Relaxed point defects in AgInZn2Te4 (Pm)

Each is one defect in a periodic cell, named by the atoms that it adds and removes. Nearby atoms may have rearranged, and its site needn't be the most stable one. Unless it was free, the lattice is the bulk crystal's, which may come from another functional.

Te in place of one In atom (Ag6In5Te25Zn12, charge +1), loosely relaxed in r2SCAN+rVV10:
48
Lattice="-8.8525 0 6.2775 8.8512 0 6.3066 0 13.2297 0" pbc="T T T"
Te -0.164 2.216 1.592
Te -0.112 6.617 1.626
Te -0.109 11.02 1.625
Te 2.257 2.194 3.082
In 2.227 6.621 3.071
In 2.23 11.003 3.07
Zn -2.211 6.64 3.2
Zn -2.21 10.983 3.196
Zn -2.28 2.2 3.258
Te -2.273 4.432 4.607
Te -2.27 13.192 4.602
Te -2.273 8.813 4.651
Te -6.583 4.412 4.838
Te -6.581 8.817 4.838
Te -6.584 13.217 4.842
Te 2.265 8.813 4.851
Te 2.205 4.51 5.014
Te 2.2 13.107 5.015
Zn -4.311 4.459 6.181
Zn -4.325 8.817 6.218
Zn 4.526 8.818 6.228
Zn -4.308 13.163 6.178
Zn 4.552 4.411 6.275
Ag 8.741 4.442 6.29
Ag -0.093 8.819 6.301
Ag 8.76 8.819 6.302
Zn 4.547 13.218 6.262
Ag 8.745 13.212 6.31
Ag -0.191 4.412 6.358
Ag -0.197 13.218 6.361
Te -4.108 2.197 7.558
Te 4.557 2.197 7.77
Te -4.286 6.611 7.754
Te 4.547 6.621 7.768
Te -4.283 11.017 7.756
Te 4.549 11.011 7.766
Te -0.097 2.2 7.946
Te -0.12 6.627 7.932
Te -0.119 11.003 7.936
In 2.233 2.199 9.403
In 2.217 6.619 9.381
In 2.221 11.014 9.38
Zn -2.206 2.201 9.502
Zn -2.217 6.618 9.511
Zn -2.214 11.016 9.514
Te -2.285 0.007 10.936
Te -2.292 4.395 10.933
Te -2.27 8.815 10.938

Ag in place of one Te atom (Ag7In6Te23Zn12, charge +1), relaxed in r2SCAN+rVV10:
48
Lattice="-8.8525 0 6.2775 8.8512 0 6.3066 0 13.2297 0" pbc="T T T"
Ag 0.019 4.415 0.032
Ag -0.066 8.83 0.054
Te -0.149 2.191 1.62
Te -0.111 6.611 1.65
Te -0.103 11.061 1.632
In 2.162 2.227 3.084
In 2.215 6.626 3.11
In 2.217 11.007 3.092
Zn -2.248 2.206 3.201
Zn -2.212 6.618 3.224
Zn -2.165 11.043 3.252
Te -2.291 4.395 4.649
Te -2.257 0.039 4.691
Te -6.587 4.271 4.734
Te -2.26 8.83 4.66
Te 2.373 0.019 4.844
Te -6.47 0.131 4.79
Te 2.36 4.398 4.877
Te -6.57 8.812 4.858
Te 2.301 8.834 4.886
Ag -0.047 4.822 6.047
Ag -0.006 13.038 6.144
Zn -4.371 4.413 6.173
Zn -4.313 8.809 6.228
Zn 4.62 4.386 6.306
Ag -0.082 8.844 6.303
Zn 4.561 8.821 6.274
Zn -4.307 13.214 6.267
Zn 4.528 0.082 6.378
Te -4.327 2.221 7.743
Te -4.326 6.595 7.736
Te 4.463 2.241 7.842
Te 4.563 6.622 7.786
Te -4.293 11.008 7.768
Te 4.608 11.036 7.787
Te -0.093 6.659 7.997
Te -0.066 11.066 8.045
Ag -0.444 0.623 8.826
In 1.719 2.221 9.011
In 2.261 6.567 9.448
Zn -2.27 6.608 9.472
Zn -2.285 10.944 9.534
In 2.339 11.075 9.501
Zn -2.564 2.228 9.693
Te -2.194 4.428 10.956
Te -2.249 8.772 10.97
Te -2.245 13.188 10.975
Ag 0.049 0.009 12.542

Ag in place of one Te atom (Ag7In6Te23Zn12, charge +3), relaxed in r2SCAN+rVV10:
48
Lattice="-8.8525 0 6.2775 8.8512 0 6.3066 0 13.2297 0" pbc="T T T"
Te -0.11 2.201 1.599
Te -0.134 6.662 1.608
Te -0.117 11.134 1.576
In 2.17 2.251 3.091
In 2.196 6.673 3.056
In 2.181 11.076 3.076
Zn -2.133 2.271 3.202
Zn -2.221 6.677 3.18
Zn -2.156 11.079 3.213
Te 6.385 0.047 4.612
Te -2.322 0.077 4.621
Te -2.374 4.458 4.597
Te -2.285 8.87 4.605
Te 2.302 4.45 4.828
Te 2.26 8.872 4.827
Te -6.47 13.211 4.846
Te 2.271 0.061 4.862
Te -6.663 4.519 4.88
Te -6.623 8.847 4.864
Ag -0.114 4.833 5.955
Ag -0.115 12.801 6.052
Zn -4.361 4.551 6.239
Zn 4.541 4.558 6.209
Ag -0.109 8.468 6.153
Zn -4.327 8.839 6.162
Zn 4.516 8.842 6.171
Ag 8.693 4.428 6.392
Ag 8.743 8.886 6.371
Zn -4.179 13.222 6.388
Zn 4.41 13.212 6.374
Te -4.379 2.29 7.689
Te 4.675 2.285 7.654
Te -4.311 6.7 7.748
Te 4.564 6.693 7.746
Te -4.328 11.003 7.745
Te 4.628 11.01 7.747
Te -0.107 10.809 7.85
Te -0.138 6.509 8.025
In 2.261 6.691 9.346
In 2.325 10.921 9.305
Zn -2.302 6.717 9.491
Zn -2.304 10.972 9.454
Ag 0.001 12.782 9.723
Zn -2.832 2.337 9.756
In 2.981 2.312 9.78
Te -2.248 4.512 10.927
Te -2.246 8.863 10.957
Ag -0.151 0.08 12.475

Ag in place of one Te atom (Ag7In6Te23Zn12, charge -1), relaxed in r2SCAN+rVV10:
48
Lattice="-8.8525 0 6.2775 8.8512 0 6.3066 0 13.2297 0" pbc="T T T"
Ag -0.18 0.041 0.152
Ag -0.023 4.159 0.187
Te -0.173 10.906 1.545
Te -0.127 6.518 1.607
Te 0.267 2.051 1.975
In 2.248 6.492 3.019
Zn -2.247 11.031 3.084
Zn -2.015 2.201 3.205
Zn -2.212 6.612 3.217
In 1.94 11.226 3.395
In 2.486 1.622 3.927
Te -2.352 8.859 4.59
Te -2.389 13.197 4.579
Te -2.281 4.394 4.652
Te 2.239 8.674 4.715
Te -6.583 4.382 4.832
Te 2.358 4.384 4.811
Te -6.562 8.822 4.8
Te -6.647 0.011 4.851
Ag 2.2 12.636 5.657
Zn 4.529 0.406 6.023
Zn 4.433 8.877 6.131
Ag -0.02 4.544 6.19
Zn 4.566 4.509 6.189
Ag 8.754 8.686 6.242
Ag -0.104 8.756 6.157
Zn -4.322 4.297 6.269
Zn -4.324 8.842 6.28
Zn -4.367 13.208 6.304
Ag -0.451 0.013 6.465
Te 4.391 11.22 7.531
Te -4.253 6.561 7.716
Te 4.59 6.698 7.736
Te -0.012 2.296 7.82
Te 4.682 2.34 7.801
Te -4.487 11.021 7.821
Te -0.106 10.953 7.849
Te -4.404 2.138 7.864
Te -0.117 6.648 7.936
In 2.253 6.597 9.348
Zn -2.2 2.215 9.356
In 2.296 2.185 9.356
Zn -2.315 11.029 9.395
In 2.219 11.06 9.367
Zn -2.2 6.563 9.544
Te -2.226 0.035 10.858
Te -2.3 8.832 10.889
Te -2.16 4.34 10.965

Ag in place of one Te atom (Ag7In6Te23Zn12, charge -3), relaxed in r2SCAN+rVV10:
48
Lattice="-8.8525 0 6.2775 8.8512 0 6.3066 0 13.2297 0" pbc="T T T"
Ag -0.09 4.255 0.089
Te -0.127 10.957 1.513
Te -0.012 6.558 1.627
Te 0.163 2.138 1.815
In 2.177 11.746 3.011
Zn -2.052 2.223 3.096
Zn -2.16 6.597 3.103
Zn -2.113 10.953 3.198
In 2.21 6.653 3.39
In 2.407 1.24 3.913
Te 2.364 4.15 4.63
Te -2.243 4.415 4.594
Te -2.192 8.75 4.639
Te 2.319 9.197 4.649
Te -2.217 13.227 4.56
Te 6.314 0.053 4.663
Te -6.564 4.413 4.841
Te -6.527 8.797 4.81
Te -6.633 0.015 4.884
Ag 1.952 11.98 5.877
Zn 4.016 0.155 6.11
Ag 0.074 4.457 6.13
Zn -4.233 0.065 6.218
Zn -4.258 4.347 6.241
Zn 4.445 4.412 6.172
Ag 8.766 8.714 6.25
Zn -4.24 8.755 6.231
Ag 0.066 8.846 6.245
Zn 4.464 8.924 6.177
Ag 8.501 0.087 6.39
Ag -0.392 0.089 6.56
Te -4.294 11.013 7.632
Te 4.55 6.656 7.683
Te -4.4 2.199 7.76
Te 4.603 2.243 7.786
Te -4.354 6.578 7.756
Te 4.651 11.061 7.813
Te -0.091 6.618 7.881
Te -0.101 2.353 7.97
Te -0.101 11.004 8.012
In 2.25 6.59 9.342
Zn -2.331 2.218 9.423
In 2.275 2.196 9.38
Zn -2.257 6.591 9.444
In 2.325 11.06 9.399
Zn -2.366 11.088 9.499
Te -2.252 4.407 10.946
Te -2.294 8.818 10.882

Ag in place of one Te atom (Ag7In6Te23Zn12, charge +2, atomic moments summing to 0.6 μB), loosely relaxed in r2SCAN+rVV10:
48
Lattice="-8.8525 0 6.2775 8.8512 0 6.3066 0 13.2297 0" pbc="T T T"
Ag -0.029 4.398 0.052
Ag -0.101 8.862 0.092
Te -0.168 2.145 1.576
Te -0.129 6.616 1.625
Te -0.134 11.138 1.585
In 2.11 2.226 3.086
In 2.194 6.645 3.088
In 2.16 11.058 3.093
Zn -2.196 2.207 3.235
Zn -2.218 6.642 3.208
Zn -2.162 11.075 3.249
Te -2.312 4.416 4.622
Te -2.273 8.852 4.637
Te -2.203 0.05 4.728
Te -6.629 4.317 4.742
Te 6.593 8.782 4.697
Te -6.397 0.019 4.799
Te 2.319 0.047 4.883
Te 2.325 4.412 4.852
Te -6.607 8.767 4.879
Te 2.269 8.859 4.852
Ag -0.072 4.865 6.01
Zn -4.377 4.451 6.155
Zn 4.594 4.452 6.247
Zn -4.321 8.81 6.2
Zn 4.523 8.821 6.235
Ag -0.096 8.792 6.267
Ag -0.005 13.122 6.335
Zn -4.197 13.215 6.35
Zn 4.518 0.043 6.357
Te -4.404 2.257 7.713
Te -4.34 6.612 7.726
Te 4.597 2.257 7.764
Te 4.551 6.639 7.771
Te -4.341 10.993 7.761
Te 4.617 11.025 7.769
Te -0.139 6.657 7.992
Te -0.081 10.999 8.029
In 2.112 2.187 9.142
Ag 0.055 0.345 9.261
In 2.235 6.585 9.4
Zn -2.311 6.627 9.476
Zn -2.326 10.913 9.498
In 2.356 10.959 9.452
Zn -2.793 2.264 9.745
Te -2.2 4.442 10.935
Te -2.333 13.204 10.882
Ag 0.007 0.033 12.362

Ag in place of one Te atom (Ag7In6Te23Zn12, charge -2, atomic moments summing to 0.6 μB), loosely relaxed in r2SCAN+rVV10:
48
Lattice="-8.8525 0 6.2775 8.8512 0 6.3066 0 13.2297 0" pbc="T T T"
Ag -0.069 4.25 0.108
Te -0.08 6.574 1.599
Te -0.085 10.991 1.597
Te 0.192 2.13 1.845
Zn -2.052 2.207 3.112
Zn -2.166 10.999 3.141
In 2.232 6.536 3.157
Zn -2.177 6.613 3.176
In 2.091 11.571 3.379
In 2.466 1.416 3.773
Te 6.448 0.052 4.628
Te -2.255 4.399 4.601
Te -2.279 8.819 4.631
Te -2.315 13.221 4.563
Te 2.348 4.254 4.71
Te 2.312 8.875 4.661
Te -6.571 4.403 4.821
Te -6.553 8.8 4.822
Te -6.653 0.028 4.857
Zn 4.138 0.303 5.918
Ag 2.062 12.056 6.1
Zn -4.316 0.04 6.244
Zn -4.282 4.352 6.223
Zn 4.49 4.441 6.177
Ag 0.017 4.483 6.162
Ag 0.007 8.773 6.173
Zn 4.471 8.852 6.17
Zn -4.303 8.834 6.275
Ag 8.759 8.785 6.283
Ag 8.572 0.071 6.412
Ag -0.442 0.022 6.514
Te -4.291 6.582 7.735
Te 4.583 6.644 7.718
Te -4.418 11.061 7.749
Te 4.557 11.093 7.692
Te -4.372 2.204 7.766
Te 4.624 2.253 7.752
Te -0.063 2.303 7.892
Te -0.105 6.621 7.903
Te -0.061 10.943 7.937
In 2.292 2.197 9.346
In 2.253 6.599 9.338
Zn -2.266 2.224 9.388
In 2.316 11.049 9.415
Zn -2.348 11.091 9.433
Zn -2.217 6.603 9.504
Te -2.221 4.387 10.946
Te -2.274 8.858 10.886

Ag in place of one Zn atom (Ag7In6Te24Zn11, charge -1), relaxed in r2SCAN+rVV10:
48
Lattice="-8.8525 0 6.2775 8.8512 0 6.3066 0 13.2297 0" pbc="T T T"
Te -0.078 2.223 1.604
Te -0.076 11.008 1.599
Te -0.101 6.615 1.659
In 2.241 2.227 3.092
In 2.236 6.612 3.109
In 2.242 10.996 3.093
Zn -2.173 2.162 3.188
Zn -2.219 6.614 3.225
Zn -2.168 11.062 3.184
Te -2.295 4.393 4.618
Te -2.293 8.834 4.618
Te -2.217 13.226 4.592
Te -6.641 0.007 4.792
Te 2.272 -0.001 4.842
Te -6.561 4.398 4.818
Te -6.559 8.833 4.818
Te 2.254 4.419 4.885
Te 2.255 8.803 4.887
Zn 4.527 0.001 6.225
Zn 4.525 4.404 6.247
Zn 4.527 8.826 6.248
Ag -0.094 0.006 6.299
Ag 8.73 0.003 6.308
Zn -4.314 4.408 6.252
Ag -0.136 4.431 6.294
Ag 8.791 4.437 6.31
Zn -4.311 8.818 6.251
Ag -0.134 8.804 6.295
Ag 8.792 8.792 6.308
Ag -4.333 13.226 6.3
Te 4.548 2.201 7.765
Te -4.293 2.291 7.813
Te -4.296 6.613 7.761
Te 4.553 6.614 7.77
Te -4.29 10.934 7.813
Te 4.55 11.029 7.765
Te -0.149 2.224 7.905
Te -0.124 6.617 7.945
Te -0.141 11.014 7.902
In 2.185 2.174 9.357
In 2.223 6.615 9.389
In 2.191 11.062 9.362
Zn -2.232 2.223 9.517
Zn -2.226 6.614 9.521
Zn -2.223 10.999 9.511
Te -2.288 13.225 10.92
Te -2.264 4.421 10.966
Te -2.263 8.805 10.965

Ag in place of one In atom (Ag7In5Te24Zn12, charge -2), relaxed in r2SCAN+rVV10:
48
Lattice="-8.8525 0 6.2775 8.8512 0 6.3066 0 13.2297 0" pbc="T T T"
Te -0.051 2.202 1.648
Te -0.087 6.598 1.632
Te -0.085 11.036 1.631
Zn -2.132 2.201 3.126
Ag 2.284 2.197 3.087
In 2.218 6.517 3.165
Zn -2.192 6.613 3.21
Zn -2.187 11.021 3.212
In 2.222 11.105 3.164
Te -2.259 4.403 4.615
Te -2.259 13.228 4.616
Te -2.27 8.815 4.661
Te 6.564 8.815 4.68
Te 2.259 0.054 4.845
Te 2.256 4.338 4.847
Te -6.575 8.816 4.83
Te 2.271 8.814 4.828
Te -6.581 0.004 4.857
Te -6.583 4.39 4.858
Zn -4.27 0.06 6.234
Zn -4.269 4.341 6.234
Zn 4.462 4.413 6.209
Zn 4.463 13.22 6.209
Ag 8.707 0.048 6.32
Ag -0.083 4.419 6.299
Ag 8.701 4.357 6.321
Zn -4.323 8.818 6.255
Ag -0.074 8.817 6.317
Zn 4.498 8.818 6.251
Ag 8.762 8.818 6.336
Ag -0.078 13.215 6.297
Te -4.325 2.199 7.743
Te -4.323 6.597 7.747
Te -4.32 11.035 7.749
Te 4.556 2.2 7.767
Te 4.559 6.614 7.78
Te 4.564 11.019 7.779
Te -0.141 2.2 7.934
Te -0.13 6.614 7.954
Te -0.127 11.02 7.953
Zn -2.301 2.201 9.445
In 2.215 2.197 9.354
In 2.223 6.58 9.391
In 2.228 11.047 9.388
Zn -2.257 6.607 9.512
Zn -2.25 11.025 9.514
Te -2.308 0 10.924
Te -2.311 4.402 10.923

Ag in place of one In atom (Ag7In5Te24Zn12, charge -1, atomic moments summing to 0.7 μB), relaxed in r2SCAN+rVV10:
48
Lattice="-8.8525 0 6.2775 8.8512 0 6.3066 0 13.2297 0" pbc="T T T"
Te -0.066 2.203 1.647
Te -0.084 6.612 1.649
Te -0.097 11.014 1.629
Zn -2.174 2.196 3.149
Ag 2.306 2.224 3.08
In 2.229 11.094 3.14
Zn -2.207 6.612 3.209
In 2.244 6.551 3.162
Zn -2.208 11.021 3.204
Te -2.254 4.402 4.614
Te -2.28 8.817 4.649
Te -2.251 13.224 4.617
Te 6.547 4.369 4.678
Te 6.558 8.807 4.678
Te 2.229 0.071 4.807
Te 2.251 4.355 4.834
Te -6.565 8.817 4.844
Te 2.263 8.83 4.831
Te -6.586 -0.001 4.861
Te -6.562 4.401 4.852
Zn -4.276 0.054 6.226
Zn -4.26 4.35 6.238
Zn 4.456 4.41 6.236
Zn 4.492 8.82 6.25
Zn 4.455 13.226 6.197
Ag 8.696 0.037 6.339
Ag -0.083 4.412 6.302
Ag 8.732 4.398 6.326
Zn -4.311 8.812 6.269
Ag -0.089 8.813 6.306
Ag 8.758 8.81 6.313
Ag -0.076 13.202 6.306
Te -4.314 2.198 7.734
Te -4.306 11.04 7.748
Te 4.54 2.192 7.763
Te -4.298 6.588 7.761
Te 4.551 6.616 7.775
Te 4.545 11.03 7.765
Te -0.132 2.195 7.927
Te -0.128 6.613 7.947
Te -0.121 11.009 7.949
Zn -2.28 2.19 9.447
In 2.205 2.194 9.375
In 2.22 6.603 9.388
In 2.224 11.037 9.393
Zn -2.231 6.597 9.524
Zn -2.24 11.011 9.508
Te -2.305 13.222 10.928

Zn in place of one Te atom (Ag6In6Te23Zn13, charge +2), relaxed in r2SCAN+rVV10:
48
Lattice="-8.8525 0 6.2775 8.8512 0 6.3066 0 13.2297 0" pbc="T T T"
Ag -0.012 4.43 0.051
Ag -0.065 8.862 0.056
Te -0.186 2.185 1.589
Te -0.125 6.639 1.632
Te -0.122 11.108 1.6
In 2.094 2.249 3.09
In 2.191 6.649 3.102
In 2.193 11.04 3.069
Zn -2.237 2.233 3.213
Zn -2.219 6.662 3.212
Zn -2.156 11.09 3.252
Te -2.324 4.431 4.625
Te -2.272 8.873 4.641
Te -2.222 0.072 4.71
Te -6.64 4.28 4.712
Te 2.383 0.038 4.837
Te -6.404 0.007 4.866
Te 2.313 4.419 4.87
Te -6.581 8.771 4.853
Te 2.288 8.871 4.86
Ag -0.091 4.911 6.011
Zn -4.396 4.438 6.148
Zn -4.317 8.792 6.206
Zn 4.544 8.822 6.235
Ag 0.015 13.013 6.179
Zn 4.569 0.071 6.32
Zn 4.57 4.418 6.283
Ag -0.089 8.856 6.257
Zn -4.215 13.188 6.334
Te -4.429 2.243 7.7
Te -4.35 6.6 7.728
Te 4.656 11.05 7.739
Te 4.497 2.229 7.805
Te 4.554 6.639 7.769
Te -4.302 10.976 7.767
Te -0.135 6.716 7.984
Te -0.034 11.077 8.096
Zn -0.079 0.455 8.923
In 1.949 2.096 9.184
In 2.236 6.57 9.388
Zn -2.303 6.623 9.466
Zn -2.329 10.922 9.524
In 2.439 10.994 9.485
Zn -2.825 2.335 9.718
Te -2.206 0.047 10.809
Te -2.215 4.461 10.964
Te -2.244 8.783 10.97
Ag 0.022 0.039 12.462

Zn in place of one Te atom (Ag6In6Te23Zn13, charge -2), relaxed in r2SCAN+rVV10:
48
Lattice="-8.8525 0 6.2775 8.8512 0 6.3066 0 13.2297 0" pbc="T T T"
Te -0.051 2.25 1.536
Te -0.062 10.984 1.529
Te -0.059 6.615 1.626
Zn -2.064 2.264 3.164
Zn -2.177 6.616 3.164
In 2.244 6.613 3.2
Zn -2.075 10.965 3.159
In 2.147 1.662 3.28
In 2.129 11.57 3.276
Te 6.321 0.001 4.632
Te -2.215 4.439 4.645
Te -2.215 8.793 4.646
Te -2.144 13.227 4.561
Te 2.326 4.273 4.678
Te 2.323 8.959 4.679
Te -6.537 4.426 4.805
Te -6.536 8.803 4.806
Te -6.584 0.001 4.851
Zn 2.237 13.227 5.366
Zn -4.203 0 6.192
Zn -4.268 4.385 6.227
Ag 0.051 4.448 6.211
Zn 4.478 4.402 6.166
Zn -4.268 8.848 6.229
Ag 0.051 8.788 6.215
Zn 4.475 8.827 6.167
Ag 8.562 0.006 6.284
Zn 4.357 0.001 6.453
Ag -0.206 13.228 6.507
Te -4.369 2.189 7.7
Te -4.32 6.615 7.714
Te 4.584 6.615 7.706
Te -4.375 11.043 7.705
Te 4.633 2.278 7.836
Te 4.622 10.952 7.836
Te -0.102 2.286 7.942
Te -0.091 6.615 7.897
Te -0.11 10.946 7.95
In 2.261 6.614 9.325
Zn -2.327 2.191 9.435
In 2.266 2.189 9.37
Zn -2.245 6.614 9.433
Zn -2.332 11.035 9.441
In 2.26 11.04 9.375
Te -2.287 4.413 10.883
Te -2.288 8.812 10.886
Ag -0.085 4.464 12.515
Ag -0.083 8.766 12.516

Zn in place of one Te atom (Ag6In6Te23Zn13, charge -4), relaxed in r2SCAN+rVV10:
48
Lattice="-8.8525 0 6.2775 8.8512 0 6.3066 0 13.2297 0" pbc="T T T"
Ag -0.11 0.002 0.155
Te -0.047 6.617 1.607
Te 0.009 2.256 1.69
Te 0.008 10.977 1.688
Zn -2.155 2.268 3.107
Zn -2.15 10.963 3.117
Zn -2.168 6.614 3.167
In 2.233 6.618 3.243
In 2.049 1.455 3.692
In 2.085 11.767 3.653
Te -2.43 0.002 4.489
Te -2.218 4.433 4.639
Te -2.215 8.794 4.641
Te 2.318 4.249 4.701
Te 2.316 8.985 4.703
Te -6.624 0.004 4.791
Te -6.537 4.365 4.765
Te -6.538 8.871 4.766
Zn 4.457 13.228 5.819
Zn 2.156 13.201 5.896
Ag -0.263 0.016 6.053
Zn -4.262 4.332 6.239
Zn 4.465 4.403 6.196
Zn 4.465 8.829 6.198
Zn -4.261 8.892 6.239
Zn -4.315 0.005 6.268
Ag 0.044 4.413 6.256
Ag 8.795 4.381 6.278
Ag 0.045 8.823 6.263
Ag 8.794 8.852 6.278
Te 4.629 2.23 7.727
Te -4.343 6.614 7.705
Te 4.563 6.615 7.738
Te 4.637 10.998 7.734
Te -4.419 2.2 7.766
Te -4.411 11.032 7.758
Te -0.186 2.191 7.878
Te -0.107 6.616 7.919
Te -0.18 11.054 7.871
In 2.236 2.157 9.236
In 2.239 11.08 9.237
Zn -2.322 2.211 9.419
In 2.242 6.618 9.374
Zn -2.312 11.022 9.414
Zn -2.272 6.617 9.466
Te -2.138 0 10.865
Te -2.282 4.416 10.917
Te -2.282 8.819 10.915

Zn in place of one Te atom (Ag6In6Te23Zn13, charge +1, atomic moments summing to 0.6 μB), relaxed in r2SCAN+rVV10:
48
Lattice="-8.8525 0 6.2775 8.8512 0 6.3066 0 13.2297 0" pbc="T T T"
Ag -0.032 0.003 0.023
Te -0.157 2.226 1.617
Te -0.109 6.612 1.654
Te -0.111 11.036 1.652
In 2.155 2.243 3.077
In 2.214 6.636 3.119
In 2.218 11.022 3.104
Zn -2.221 2.239 3.21
Zn -2.197 6.623 3.244
Zn -2.195 11.026 3.241
Te -2.321 0.039 4.652
Te -6.608 4.275 4.729
Te -2.306 4.404 4.674
Te -2.256 8.839 4.683
Te 6.588 13.196 4.718
Te 2.366 0.041 4.851
Te -6.533 0.071 4.865
Te 2.358 4.404 4.885
Te -6.578 8.785 4.851
Te 2.286 8.849 4.901
Ag -0.049 4.878 6.038
Ag -0.056 12.977 6.034
Zn -4.396 4.408 6.195
Zn -4.323 8.809 6.236
Zn -4.326 0.004 6.284
Zn 4.646 4.372 6.262
Ag 8.825 4.438 6.308
Zn 4.558 8.816 6.271
Ag 8.771 8.824 6.348
Zn 4.56 0.063 6.358
Ag -0.086 8.986 6.357
Te -4.325 6.598 7.749
Te -4.355 2.219 7.753
Te 4.536 2.235 7.824
Te 4.597 6.606 7.77
Te -4.303 11.017 7.767
Te 4.585 11.031 7.788
Te -0.094 6.729 7.978
Te -0.093 11.209 8.101
Zn -0.408 0.93 8.42
In 1.925 2.118 9.116
In 2.272 6.557 9.406
Zn -2.388 2.142 9.512
Zn -2.249 6.579 9.49
In 2.34 11.058 9.511
Zn -2.33 10.981 9.579
Te -2.191 4.349 10.883
Te -2.257 8.772 10.958

Zn in place of one Te atom (Ag6In6Te23Zn13, charge -1, atomic moments summing to 0.6 μB), loosely relaxed in r2SCAN+rVV10:
48
Lattice="-8.8525 0 6.2775 8.8512 0 6.3066 0 13.2297 0" pbc="T T T"
Te -0.025 2.229 1.602
Te -0.107 6.614 1.606
Te -0.039 10.994 1.589
In 2.253 6.615 3.038
Zn -2.109 2.219 3.147
Zn -2.114 11.012 3.145
Zn -2.193 6.616 3.206
In 2.149 1.952 3.394
In 2.119 11.281 3.395
Te -2.214 0 4.593
Te 6.437 0.001 4.602
Te -2.25 4.399 4.629
Te -2.253 8.834 4.63
Te -6.554 4.42 4.808
Te 2.308 4.459 4.769
Te -6.55 8.812 4.808
Te 2.302 8.773 4.766
Te -6.592 0.002 4.853
Zn 2.293 -0.001 5.117
Zn -4.266 -0.001 6.241
Zn -4.294 4.363 6.224
Zn 4.52 4.419 6.172
Ag -0.026 4.463 6.228
Ag -0.029 8.769 6.228
Zn 4.514 8.811 6.171
Zn -4.293 8.878 6.231
Zn 4.462 0.001 6.337
Ag 8.609 0.004 6.321
Ag 8.769 4.422 6.273
Ag 8.772 8.798 6.264
Ag -0.169 13.225 6.41
Te -4.271 6.617 7.69
Te 4.602 6.616 7.727
Te -4.398 2.189 7.763
Te 4.597 2.244 7.775
Te -4.411 11.048 7.774
Te 4.589 10.985 7.775
Te -0.062 2.257 7.885
Te -0.113 6.615 7.924
Te -0.071 10.97 7.893
In 2.256 6.615 9.327
Zn -2.277 2.196 9.397
In 2.265 2.189 9.379
Zn -2.287 11.033 9.403
In 2.259 11.044 9.381
Zn -2.231 6.614 9.493
Te -2.259 4.385 10.887
Te -2.264 8.841 10.889

Zn in place of one Te atom (Ag6In6Te23Zn13, charge -3, atomic moments summing to 0.5 μB), relaxed in r2SCAN+rVV10:
48
Lattice="-8.8525 0 6.2775 8.8512 0 6.3066 0 13.2297 0" pbc="T T T"
Te -0.013 2.235 1.608
Te -0.035 6.616 1.61
Te -0.014 10.998 1.608
Zn -2.099 2.261 3.138
Zn -2.167 6.615 3.134
Zn -2.1 10.967 3.138
In 2.235 6.617 3.257
In 2.177 1.54 3.397
In 2.178 11.692 3.395
Te -2.281 -0.001 4.523
Te -2.214 4.444 4.63
Te -2.212 8.784 4.631
Te 2.33 4.227 4.675
Te 2.326 9.006 4.677
Te -6.609 0.002 4.825
Te -6.536 4.398 4.787
Te -6.537 8.833 4.789
Zn 2.114 0 5.586
Zn -4.263 0.001 6.201
Zn 4.385 -0.001 6.203
Zn -4.263 4.38 6.227
Ag 0.056 4.426 6.222
Zn 4.475 4.397 6.169
Zn -4.261 8.847 6.227
Ag 0.054 8.806 6.227
Zn 4.473 8.831 6.17
Ag 8.64 0.002 6.34
Ag 8.784 4.413 6.269
Ag 8.781 8.819 6.271
Ag -0.285 0.003 6.362
Te -4.366 2.197 7.707
Te -4.334 6.614 7.722
Te 4.565 6.614 7.707
Te -4.366 11.033 7.705
Te 4.64 2.252 7.781
Te 4.637 10.975 7.783
Te -0.132 2.252 7.929
Te -0.097 6.614 7.9
Te -0.135 10.983 7.93
In 2.266 2.175 9.312
In 2.251 6.616 9.345
In 2.263 11.057 9.314
Zn -2.32 2.198 9.431
Zn -2.322 11.032 9.431
Zn -2.253 6.615 9.452
Te -2.366 0 10.896
Te -2.274 4.411 10.899
Te -2.276 8.818 10.899

Zn in place of one Ag atom (Ag5In6Te24Zn13, charge +1), relaxed in r2SCAN+rVV10:
48
Lattice="-8.8525 0 6.2775 8.8512 0 6.3066 0 13.2297 0" pbc="T T T"
Zn -0.102 -0.001 0.09
Te -0.117 2.154 1.582
Te -0.122 6.618 1.611
Te -0.116 11.075 1.584
In 2.229 6.614 3.05
In 2.257 2.188 3.069
In 2.258 11.038 3.07
Zn -2.262 2.193 3.188
Zn -2.226 6.615 3.197
Zn -2.256 11.037 3.194
Te -2.31 0.001 4.634
Te -2.262 4.399 4.609
Te -2.259 8.829 4.611
Te 6.666 0 4.755
Te 2.247 4.401 4.819
Te 2.248 8.827 4.819
Te -6.654 0.001 4.902
Te 2.288 -0.001 4.851
Te -6.573 4.417 4.861
Te -6.572 8.816 4.859
Zn -4.289 4.408 6.216
Zn 4.501 4.412 6.232
Zn -4.29 8.824 6.214
Zn 4.502 8.82 6.232
Ag -0.108 0.002 6.277
Ag -0.108 4.413 6.298
Ag 8.749 4.407 6.312
Ag -0.106 8.815 6.3
Ag 8.751 8.826 6.309
Zn -4.334 13.228 6.261
Zn 4.532 13.227 6.283
Te -4.271 6.617 7.737
Te -4.249 2.201 7.77
Te 4.509 2.207 7.774
Te 4.536 6.616 7.756
Te -4.25 11.028 7.773
Te 4.513 11.021 7.778
Te -0.12 2.198 7.91
Te -0.121 6.614 7.923
Te -0.12 11.034 7.909
In 2.181 2.231 9.404
In 2.213 6.615 9.38
In 2.181 11.002 9.402
Zn -2.163 2.218 9.542
Zn -2.214 6.615 9.509
Zn -2.164 11.011 9.543
Te -2.288 4.415 10.952
Te -2.288 8.814 10.952
